Relaxed structures from a DFT study of these cases:
- Al on In's site with added H near the interface of amorphous HfO2 on amorphous In3GaZn2O8
- Al on In's site near the interface of amorphous HfO2 on amorphous In3GaZn2O8

They can include metastable forms and reference structures, such as a clean host or a free molecule. Learned potentials proposed many of the starting structures, and made any amorphous part.

A periodic cell (AlGa10HHf40In29O160Zn20, charge +1), relaxed in r2SCAN:
261
Lattice="11 0 0 0 11 0 0 0 26.6804" pbc="T T T"
In 1.724 9.258 0.247
O 4.353 5.761 0.335
O 5.036 0.044 0.528
O 3.475 8.281 0.738
Ga 0.852 4.088 0.752
O 10.527 5.408 0.931
In 9.642 1.846 0.956
Zn 5.041 1.905 1.091
O 0.41 7.804 1.136
O 7.02 5.333 1.427
Zn 6.914 7.418 1.42
O 7.414 9.66 1.468
O 8.864 7.356 1.602
In 9.607 9.408 1.79
O 0.597 2.619 1.933
O 0.696 10.24 1.891
In 1.905 0.965 1.957
O 1.956 5.063 1.991
In 4.863 9.53 1.957
In 3.665 6.531 2.117
Zn 7.213 0.468 2.169
In 8.892 5.271 2.347
Zn 5.915 4.142 2.407
Ga 0.738 6.461 2.404
O 9.227 0.42 2.481
O 3.571 2.177 2.451
O 6.438 2.312 2.488
O 9.155 3.212 2.79
O 5.395 7.635 2.769
O 3.123 10.424 2.964
Zn 3.034 3.829 3.308
O 2.114 7.351 3.312
O 4.619 5.037 3.463
O 5.797 10.765 3.502
O 10.518 5.934 3.676
In 1.505 9.261 3.667
Zn 4.235 0.87 3.859
O 10.266 9.116 3.904
Zn 7.726 2.45 3.963
In 0.009 3.401 3.997
O 0.689 1.299 4.306
O 7.908 5.627 4.262
In 9.948 0.157 4.513
In 5.823 6.568 4.637
In 9.256 7.388 4.667
O 1.866 3.995 4.811
O 7.307 8.116 4.876
O 8.024 0.734 4.961
In 6.678 9.987 5.249
O 3.502 1.365 5.528
O 3.871 6.911 5.639
O 7.066 3.122 5.702
O 9.836 3.694 5.673
O 1.832 9.296 5.752
Ga 8.123 4.66 5.879
In 2.611 5.293 6.24
O 4.776 9.776 6.248
In 1.552 1.12 6.25
Ga 3.414 8.539 6.307
O 6.337 5.541 6.387
O 10.666 0.01 6.547
O 9.939 7.872 6.573
Ga 4.283 0.444 6.94
Zn 5.509 3.643 6.867
In 7.631 1.448 6.979
Zn 0.302 9.157 6.991
O 7.432 10.375 7.174
O 5.569 1.637 7.447
O 3.852 4.302 7.531
O 8.835 5.276 7.505
O 1.087 5.502 7.62
In 10.594 3.952 7.705
O 2.749 0.218 7.921
O 0.875 2.222 7.947
Ga 9.182 7.004 7.966
O 9.094 2.338 8.095
Zn 6.297 6.141 8.181
O 3.125 8.085 8.152
H 3.94 7.64 8.491
In 10.339 0.592 8.569
O 7.568 7.54 8.749
O 6.304 4.229 8.91
O 0.552 9.653 8.905
In 7.012 9.634 9.033
Zn 1.456 6.539 9.195
O 10.454 7.043 9.349
Zn 2.127 1.882 9.405
Zn 5.434 1.299 9.456
In 4.313 4.402 9.591
In 2.707 9.74 9.588
O 9.021 10.085 9.633
O 5.032 10.372 9.55
O 7.298 1.305 9.715
O 5.086 6.832 9.701
In 8.014 3.4 9.773
O 10.026 4.256 9.831
O 3.978 2.391 9.91
Ga 10.334 8.834 10.178
O 2.9 5.653 10.432
O 10.425 1.17 10.536
O 1.853 7.825 10.67
O 2.342 0.379 10.797
Ga 9.745 5.901 10.829
In 6.908 7.095 10.995
Al 3.784 7.2 10.983
O 1.636 2.938 11.149
O 7.923 5.296 11.177
O 6.794 9.152 11.168
In 8.488 0.595 11.259
O 9.1 7.665 11.286
O 3.814 8.932 11.441
Ga 5.239 10.08 11.563
In 10.615 3.011 11.652
Zn 0.743 0.309 11.846
O 8.509 2.719 11.795
O 10.889 9.525 11.902
In 3.578 1.836 11.975
O 5.492 0.852 12.207
O 4.043 3.92 12.191
In 2.06 4.704 12.167
O 10.884 5.26 12.163
O 5.064 6.725 12.371
In 1.344 8.214 12.737
Zn 8.067 4.245 12.926
O 10.802 1.408 13.145
In 9.082 8.743 13.077
O 8.175 10.686 13.073
Ga 4.939 5.079 13.248
O 2.234 6.405 13.432
O 2.603 0.936 13.592
O 5.214 9.821 13.643
O 6.407 4.175 13.794
O 1.136 3.817 13.937
O 7.609 7.545 13.907
O 10.641 7.534 13.877
Zn 5.762 7.973 13.924
Hf 6.34 0.403 14.248
O 9.257 4.596 14.395
Hf 0.052 5.61 14.384
Zn 3.384 10.312 14.361
O 2.256 8.725 14.603
Zn 9.723 0.646 14.666
Hf 1.138 1.937 14.719
O 4.301 5.297 14.987
O 5.202 1.93 15.066
O 8.027 0.396 15.428
Hf 3.084 6.951 15.383
O 0.437 10.885 15.372
Zn 8.259 6.702 15.501
O 4.865 7.951 15.645
O 10.377 2.358 15.674
Hf 5.815 3.901 15.762
O 1.495 5.803 15.932
O 5.761 10.737 16.144
O 2.437 2.371 16.219
O 10.001 5.976 16.236
O 3.063 10.719 16.291
O 7.484 2.809 16.358
Hf 9.264 3.871 16.404
O 6.939 5.457 16.365
Hf 1.331 9.724 16.7
Hf 4.303 1.212 16.83
O 7.637 7.957 16.989
Hf 5.79 8.918 17.173
Hf 7.783 0.942 17.344
O 4.645 3.405 17.324
O 2.455 7.836 17.268
O 10.773 8.293 17.384
O 0.1 4.093 17.595
Hf 0.608 6.421 17.681
O 9.469 10.697 17.67
Hf 1.989 3.323 17.903
O 8.615 4.65 18.196
O 5.921 1.276 18.296
O 9.207 2.078 18.287
Hf 7.07 6.014 18.332
Hf 9.011 8.818 18.323
O 5.288 7.382 18.407
O 4.474 9.893 18.512
O 7.198 10.028 18.493
O 1.263 10.67 18.481
O 3.34 1.887 18.664
O 2.162 5.17 18.738
O 0.873 2.138 19.13
Hf 10.46 0.566 19.25
O 5.967 4.812 19.326
Hf 5.22 3 19.431
Hf 10.025 3.681 19.439
Hf 3.6 8.149 19.379
O 10.661 5.872 19.511
O 8.326 7.196 19.473
O 1.48 7.717 19.74
O 9.992 9.482 19.999
Hf 5.879 10.695 20.018
Hf 2.483 0.68 20.086
O 6.809 2.434 20.495
O 4.503 1.037 20.715
O 9.804 1.95 20.729
O 8.688 4.518 20.729
Hf 1.516 5.778 20.65
O 3.618 6.575 20.66
O 2.705 9.713 20.733
O 5.065 9.03 20.899
O 0.622 0.188 21.013
O 0.467 3.998 21.047
O 4.284 3.692 21.139
Hf 9.281 6.36 21.136
Hf 0.691 9.076 21.189
O 7.316 10.653 21.366
O 2.291 1.931 21.714
O 0.091 6.986 21.885
Hf 7.478 3.473 21.985
Hf 0.308 2.152 22.085
O 8.016 7.625 22.085
Hf 4.396 5.493 22.217
O 6.411 5.202 22.387
O 2.255 5.635 22.544
Hf 4.143 2.15 22.646
Hf 3.894 9.139 22.588
Hf 8.2 9.539 22.657
O 1.953 8.566 22.823
O 10.213 9.411 22.797
O 4.202 0.033 23.113
O 8.865 5.386 23.089
O 6.184 2.358 23.26
O 8.886 2.622 23.286
O 4.791 7.377 23.278
O 4.034 4.055 23.629
O 0.605 0.678 23.727
O 0.43 3.256 23.821
Hf 7.263 6.592 23.799
Hf 1.348 6.869 23.827
O 7.275 8.654 24.263
O 8.606 10.928 24.261
Hf 9.723 4.214 24.543
O 3.209 1.835 24.554
Hf 7.519 1.719 24.69
Hf 10.505 10.258 24.686
O 6.132 0.195 24.939
O 10.934 5.912 24.917
O 3.724 9.208 24.867
O 5.758 5.803 24.997
O 2.801 6.309 25.062
O 0.579 8.507 25.241
Hf 4.125 0.128 25.261
Hf 1.173 1.905 25.267
O 8.056 3.514 25.512
O 8.405 6.278 25.504
Hf 3.867 4.33 25.599
Hf 4.485 7.392 25.589
Hf 7.292 9.887 26.062
O 10.836 0.583 26.198
O 10.612 3.144 26.213
O 9.294 9.155 26.221
O 2.187 3.506 26.296
Zn 6.778 4.715 26.301
O 5.303 3.17 26.364
Hf 10.037 7.12 26.36
O 2.379 0.322 26.512
O 6.038 8.306 26.554
O 7.925 0.969 26.666

A periodic cell (AlGa10HHf40In29O160Zn20, charge +1), relaxed in r2SCAN:
261
Lattice="11 0 0 0 11 0 0 0 26.6804" pbc="T T T"
O 4.34 5.76 0.332
In 1.717 9.264 0.257
O 5.039 0.035 0.53
O 3.468 8.28 0.734
Ga 0.842 4.091 0.751
O 10.512 5.405 0.923
In 9.628 1.849 0.953
Zn 5.026 1.898 1.095
O 0.401 7.801 1.136
O 7.005 5.325 1.423
Zn 6.901 7.413 1.428
O 7.407 9.662 1.472
O 8.851 7.352 1.609
In 9.599 9.404 1.788
O 0.575 2.627 1.928
O 0.686 10.236 1.895
In 1.878 0.97 1.988
O 1.942 5.059 1.997
In 4.848 9.526 1.966
In 3.651 6.525 2.115
Zn 7.2 0.456 2.203
In 8.875 5.261 2.341
Zn 5.903 4.136 2.412
Ga 0.724 6.459 2.407
O 9.217 0.419 2.471
O 3.555 2.176 2.454
O 6.42 2.3 2.494
O 9.136 3.205 2.791
O 5.378 7.627 2.768
O 3.11 10.422 2.967
Zn 3.02 3.825 3.325
O 2.102 7.349 3.309
O 4.603 5.032 3.463
O 5.78 10.747 3.52
O 10.501 5.918 3.672
In 1.497 9.257 3.677
Zn 4.227 0.869 3.861
O 10.254 9.111 3.898
Zn 7.705 2.452 3.971
In 10.991 3.413 3.999
O 0.692 1.301 4.274
O 7.88 5.615 4.256
In 9.935 0.167 4.492
In 5.792 6.558 4.649
In 9.223 7.382 4.642
O 1.854 3.98 4.831
O 8 0.719 4.949
O 7.275 8.104 4.867
In 6.656 9.97 5.277
O 3.492 1.365 5.527
O 7.034 3.11 5.708
O 9.807 3.684 5.673
O 3.846 6.904 5.657
O 1.819 9.279 5.761
Ga 8.083 4.653 5.879
In 1.531 1.15 6.239
In 2.597 5.281 6.268
Ga 3.391 8.521 6.344
O 4.752 9.76 6.285
O 6.303 5.529 6.399
O 10.639 0.048 6.505
O 9.874 7.889 6.544
Ga 4.262 0.442 6.943
Zn 5.488 3.625 6.937
Zn 0.24 9.172 6.937
In 7.62 1.438 6.966
O 7.434 10.366 7.19
O 5.558 1.614 7.462
O 8.789 5.28 7.495
O 3.841 4.343 7.594
O 1.059 5.525 7.612
In 10.573 3.974 7.697
O 2.728 0.252 7.923
O 0.859 2.244 7.939
Ga 9.099 7.032 7.936
O 9.071 2.324 8.104
Zn 6.313 6.08 8.218
O 3.071 8.048 8.204
In 10.33 0.577 8.561
H 3.858 7.596 8.577
O 7.495 7.566 8.746
O 0.528 9.732 8.801
O 6.296 4.159 8.904
In 7.024 9.712 9.088
Zn 1.395 6.619 9.179
O 10.347 6.996 9.289
Zn 2.145 1.886 9.368
Zn 5.412 1.305 9.48
In 2.632 9.74 9.569
O 4.95 10.37 9.583
O 7.286 1.174 9.713
In 4.289 4.492 9.661
O 9.073 10.032 9.696
In 8.005 3.358 9.76
O 10.034 4.235 9.818
O 3.974 2.444 9.894
O 5.131 6.625 9.882
Ga 10.479 8.799 10.228
O 2.791 5.856 10.436
O 10.456 1.176 10.526
O 1.252 8.06 10.618
O 2.346 0.387 10.803
Ga 9.758 5.903 10.801
In 7.004 7.109 10.977
O 1.669 2.985 11.16
O 7.965 5.275 11.174
O 6.711 9.148 11.17
In 8.54 0.548 11.263
Al 3.929 7.045 11.317
O 9.15 7.669 11.337
O 3.67 8.802 11.381
Ga 5.119 10.038 11.539
In 10.616 3.022 11.581
O 8.494 2.687 11.757
Zn 0.768 0.363 11.892
In 3.563 1.9 11.947
O 4.079 4.051 12.082
O 10.817 9.674 12.088
O 5.407 0.835 12.205
In 2.043 4.785 12.15
O 10.878 5.243 12.169
O 5.351 6.736 12.482
In 1.367 8.276 12.71
Zn 8.03 4.195 12.897
O 2.76 6.633 13.043
O 10.799 1.515 13.15
In 9.151 8.784 13.115
O 8.105 10.706 13.079
Ga 4.974 5.085 13.283
O 2.582 0.989 13.573
O 5.143 9.81 13.604
O 6.39 4.096 13.815
O 10.738 7.471 13.837
O 1.216 3.923 13.958
O 7.71 7.675 14.038
Zn 5.861 8.034 13.968
Hf 6.321 0.393 14.211
Zn 3.347 10.361 14.344
O 9.167 4.58 14.411
Hf 10.938 5.566 14.381
O 2.235 8.749 14.606
Zn 9.725 0.708 14.657
Hf 1.146 2.01 14.709
O 4.29 5.295 14.997
O 5.197 1.92 15.086
Hf 3.137 7.02 15.346
O 8.023 0.464 15.416
O 0.444 10.938 15.371
Zn 8.256 6.709 15.565
O 10.395 2.419 15.66
O 4.91 7.959 15.661
Hf 5.799 3.896 15.79
O 1.474 5.934 15.787
O 5.775 10.712 16.118
O 2.443 2.366 16.224
O 9.981 5.957 16.247
O 3.069 10.711 16.281
O 7.46 2.825 16.407
Hf 9.237 3.868 16.44
O 6.921 5.46 16.388
Hf 1.321 9.742 16.682
Hf 4.312 1.187 16.838
O 7.643 7.95 17.04
Hf 5.812 8.933 17.201
Hf 7.793 0.946 17.341
O 4.612 3.411 17.343
O 2.488 7.842 17.252
O 10.788 8.29 17.372
O 0.146 4.123 17.573
Hf 0.644 6.415 17.638
O 9.481 10.7 17.666
Hf 2.034 3.325 17.909
O 9.244 2.103 18.246
O 8.629 4.669 18.218
O 5.929 1.273 18.289
Hf 9.036 8.819 18.337
Hf 7.07 6.028 18.355
O 5.298 7.391 18.424
O 4.487 9.912 18.513
O 7.217 10.04 18.504
O 1.275 10.679 18.472
O 3.354 1.866 18.668
O 2.186 5.201 18.701
O 0.893 2.153 19.122
Hf 10.481 0.58 19.237
O 5.975 4.808 19.335
Hf 5.229 2.994 19.439
Hf 10.062 3.7 19.433
Hf 3.606 8.162 19.378
O 10.683 5.888 19.494
O 8.337 7.204 19.492
O 1.497 7.738 19.736
O 10.009 9.495 19.999
Hf 5.896 10.708 20.032
Hf 2.496 0.682 20.097
O 6.828 2.429 20.487
Hf 1.532 5.797 20.634
O 4.516 1.047 20.724
O 9.823 1.964 20.708
O 8.719 4.513 20.734
O 3.628 6.583 20.652
O 2.716 9.722 20.738
O 5.077 9.046 20.903
O 0.63 0.197 21.008
O 0.493 4.009 21.034
O 4.287 3.694 21.136
Hf 9.296 6.362 21.14
Hf 0.701 9.085 21.193
O 7.333 10.661 21.375
O 2.297 1.936 21.718
O 0.105 6.994 21.875
Hf 7.489 3.477 21.98
Hf 0.314 2.16 22.085
O 8.028 7.624 22.091
Hf 4.4 5.499 22.216
O 6.416 5.202 22.381
O 2.261 5.647 22.533
Hf 3.904 9.144 22.595
Hf 4.149 2.157 22.654
Hf 8.208 9.536 22.663
O 1.962 8.573 22.825
O 10.222 9.411 22.797
O 4.198 0.041 23.117
O 8.868 5.387 23.087
O 6.191 2.361 23.25
O 8.896 2.622 23.275
O 4.801 7.377 23.273
O 4.037 4.06 23.625
O 0.604 0.684 23.726
O 0.436 3.264 23.817
Hf 7.262 6.593 23.801
Hf 1.351 6.873 23.825
O 7.274 8.655 24.264
O 8.611 10.928 24.258
Hf 9.725 4.216 24.541
O 3.212 1.844 24.561
Hf 7.523 1.715 24.682
Hf 10.508 10.26 24.69
O 6.13 0.199 24.936
O 10.933 5.918 24.912
O 3.737 9.209 24.863
O 5.755 5.801 24.997
O 2.803 6.31 25.053
O 0.582 8.511 25.242
Hf 4.122 0.13 25.267
Hf 1.173 1.905 25.271
O 8.05 3.515 25.498
O 8.403 6.275 25.502
Hf 3.862 4.328 25.598
Hf 4.486 7.392 25.593
Hf 7.286 9.891 26.069
O 10.837 0.581 26.2
O 10.605 3.14 26.206
O 9.289 9.155 26.221
O 2.177 3.515 26.293
Zn 6.77 4.705 26.299
O 5.292 3.168 26.37
Hf 10.033 7.119 26.358
O 2.377 0.326 26.515
O 6.038 8.302 26.556
O 7.925 0.97 26.654

A periodic cell (AlGa10HHf40In29O160Zn20, charge +1), relaxed in r2SCAN:
261
Lattice="11 0 0 0 11 0 0 0 26.6804" pbc="T T T"
O 4.349 5.75 0.329
In 1.723 9.257 0.265
O 5.056 0.026 0.526
Ga 0.846 4.083 0.749
O 3.476 8.271 0.729
O 10.515 5.396 0.916
In 9.64 1.835 0.953
Zn 5.033 1.892 1.09
O 0.402 7.793 1.132
O 7.009 5.308 1.42
Zn 6.905 7.396 1.422
O 7.418 9.651 1.47
O 8.854 7.342 1.599
In 9.612 9.393 1.787
O 0.58 2.617 1.923
O 0.697 10.225 1.909
In 1.885 0.963 1.984
O 1.944 5.054 1.99
In 4.856 9.517 1.962
In 3.655 6.516 2.109
Zn 7.204 0.437 2.203
In 8.882 5.255 2.335
O 3.562 2.172 2.447
Zn 5.912 4.13 2.428
Ga 0.728 6.455 2.406
O 9.223 0.411 2.472
O 6.427 2.29 2.482
O 9.146 3.199 2.802
O 5.387 7.619 2.764
O 3.123 10.42 2.952
Zn 3.019 3.817 3.32
O 2.108 7.342 3.3
O 4.601 5.027 3.464
O 5.786 10.733 3.525
O 10.504 5.914 3.669
In 1.528 9.25 3.699
Zn 4.233 0.861 3.854
O 10.254 9.095 3.89
Zn 7.716 2.409 3.952
In 10.993 3.413 4.005
O 7.882 5.625 4.239
O 0.684 1.308 4.281
In 9.943 0.143 4.494
In 9.22 7.38 4.645
In 5.756 6.57 4.661
O 1.852 3.986 4.821
O 8.003 0.687 4.949
O 7.263 8.08 4.933
In 6.633 9.953 5.297
O 3.503 1.38 5.516
O 7.048 3.08 5.679
O 9.816 3.725 5.69
O 3.825 6.927 5.661
Ga 8.09 4.632 5.831
O 1.843 9.323 5.764
In 1.534 1.147 6.238
In 2.583 5.309 6.251
O 6.265 5.443 6.347
O 4.741 9.751 6.319
O 10.632 0.052 6.51
O 9.909 7.909 6.534
Ga 3.363 8.498 6.497
Zn 5.437 3.591 6.846
Ga 4.262 0.443 6.929
In 7.625 1.429 6.954
Zn 0.29 9.187 6.953
O 7.434 10.362 7.204
O 5.563 1.622 7.456
O 3.802 4.28 7.548
O 8.718 5.329 7.487
O 1.054 5.524 7.61
In 10.573 3.986 7.712
O 2.733 0.289 7.924
O 0.839 2.242 7.936
Ga 9.162 7.07 7.939
O 9.047 2.347 8.104
Zn 6.632 5.935 8.137
O 2.975 8.046 8.256
In 10.316 0.588 8.559
O 7.52 7.545 8.774
O 0.504 9.761 8.823
O 6.261 4.211 8.983
Zn 1.538 6.757 9.072
In 7.021 9.705 9.095
H 4.617 7.339 9.188
Zn 2.146 1.849 9.347
O 10.396 7.01 9.286
Zn 5.404 1.292 9.47
In 2.651 9.706 9.542
In 4.224 4.472 9.594
O 4.966 10.358 9.601
O 7.276 1.206 9.737
O 9.056 10.036 9.713
In 7.986 3.343 9.787
O 10.01 4.241 9.811
O 3.97 2.433 9.885
O 5.068 6.829 9.898
Ga 10.501 8.814 10.239
O 2.835 5.851 10.442
O 10.44 1.187 10.525
O 1.264 8.068 10.657
O 2.353 0.367 10.783
Ga 9.795 5.915 10.782
In 7.059 7.147 11.024
O 1.662 2.975 11.145
O 7.976 5.301 11.172
O 6.721 9.163 11.192
In 8.536 0.547 11.271
O 9.188 7.68 11.341
Al 3.848 7.076 11.436
O 3.656 8.838 11.471
In 10.613 3.026 11.581
Ga 5.119 10.044 11.56
O 8.495 2.696 11.779
Zn 0.777 0.376 11.869
In 3.56 1.889 11.936
O 4.067 4.027 12.095
In 2.042 4.776 12.131
O 10.812 9.699 12.102
O 5.408 0.834 12.219
O 10.884 5.242 12.166
O 5.362 6.703 12.448
In 1.367 8.319 12.732
Zn 8.04 4.221 12.9
O 2.771 6.645 13.024
O 10.815 1.52 13.147
In 9.164 8.794 13.129
O 8.112 10.707 13.09
Ga 4.979 5.059 13.278
O 2.591 0.981 13.57
O 5.175 9.808 13.63
O 6.402 4.09 13.818
O 10.749 7.481 13.848
O 1.231 3.931 13.955
O 7.719 7.634 13.994
Zn 5.874 8.02 13.965
Hf 6.336 0.401 14.22
Zn 3.369 10.362 14.346
O 9.178 4.589 14.413
Hf 10.951 5.571 14.381
O 2.252 8.746 14.624
Zn 9.742 0.715 14.655
Hf 1.162 2.016 14.702
O 4.302 5.302 14.992
O 5.203 1.923 15.094
O 8.043 0.469 15.418
Hf 3.154 7.025 15.37
O 0.459 10.939 15.372
Zn 8.262 6.702 15.555
O 10.413 2.424 15.656
O 4.933 7.958 15.661
Hf 5.808 3.896 15.794
O 1.486 5.939 15.785
O 5.8 10.722 16.133
O 2.454 2.363 16.224
O 9.992 5.958 16.248
O 3.089 10.708 16.282
O 7.47 2.827 16.408
Hf 9.25 3.867 16.439
O 6.928 5.464 16.387
Hf 1.336 9.746 16.681
Hf 4.325 1.187 16.845
O 7.663 7.957 17.023
Hf 5.83 8.937 17.205
Hf 7.803 0.944 17.342
O 4.62 3.413 17.347
O 2.517 7.836 17.261
O 10.809 8.29 17.37
O 0.158 4.123 17.572
Hf 0.654 6.409 17.64
O 9.494 10.699 17.665
Hf 2.047 3.322 17.909
O 9.256 2.102 18.243
O 8.641 4.669 18.215
O 5.942 1.274 18.295
Hf 9.053 8.817 18.332
Hf 7.082 6.027 18.355
O 5.319 7.393 18.426
O 4.501 9.912 18.515
O 7.231 10.037 18.508
O 1.289 10.68 18.471
O 3.366 1.865 18.67
O 2.196 5.199 18.699
O 0.904 2.152 19.121
Hf 10.494 0.579 19.237
O 5.989 4.808 19.335
Hf 5.241 2.994 19.443
Hf 10.073 3.697 19.432
Hf 3.62 8.161 19.38
O 10.694 5.886 19.492
O 8.351 7.204 19.487
O 1.51 7.735 19.736
O 10.023 9.492 19.995
Hf 5.909 10.708 20.036
Hf 2.508 0.68 20.1
O 6.839 2.429 20.49
Hf 1.543 5.794 20.634
O 3.641 6.579 20.649
O 4.528 1.045 20.726
O 9.834 1.962 20.705
O 8.728 4.511 20.729
O 2.728 9.719 20.737
O 5.09 9.044 20.905
O 0.641 0.194 21.008
O 0.503 4.007 21.034
O 4.294 3.692 21.134
Hf 9.306 6.359 21.139
Hf 0.713 9.081 21.192
O 7.346 10.66 21.377
O 2.307 1.933 21.719
O 0.115 6.99 21.873
Hf 7.504 3.475 21.982
Hf 0.323 2.157 22.086
O 8.037 7.618 22.089
Hf 4.41 5.496 22.216
O 6.425 5.197 22.38
O 2.271 5.646 22.531
Hf 3.915 9.14 22.597
Hf 4.16 2.154 22.655
Hf 8.218 9.53 22.663
O 1.973 8.569 22.823
O 10.232 9.405 22.795
O 4.207 0.038 23.116
O 8.875 5.377 23.082
O 6.202 2.357 23.248
O 8.91 2.615 23.274
O 4.811 7.371 23.271
O 4.044 4.056 23.623
O 0.61 0.68 23.725
O 0.447 3.26 23.817
Hf 7.271 6.586 23.799
Hf 1.36 6.87 23.825
O 7.283 8.648 24.263
O 8.622 10.921 24.256
Hf 9.734 4.21 24.542
O 3.221 1.839 24.561
Hf 7.534 1.706 24.68
Hf 10.519 10.252 24.689
O 6.14 0.191 24.931
O 10.942 5.912 24.909
O 3.752 9.204 24.858
O 5.764 5.794 24.995
O 2.811 6.304 25.051
O 0.593 8.505 25.241
Hf 4.133 0.124 25.266
Hf 1.183 1.898 25.271
O 8.056 3.508 25.492
O 8.412 6.265 25.496
Hf 3.867 4.32 25.596
Hf 4.494 7.384 25.59
Hf 7.294 9.884 26.068
O 10.851 0.569 26.202
O 10.61 3.128 26.202
O 9.298 9.148 26.218
O 2.182 3.508 26.291
Zn 6.771 4.689 26.297
O 5.297 3.155 26.359
Hf 10.038 7.112 26.355
O 2.389 0.317 26.515
O 6.047 8.293 26.554
O 7.937 0.962 26.65
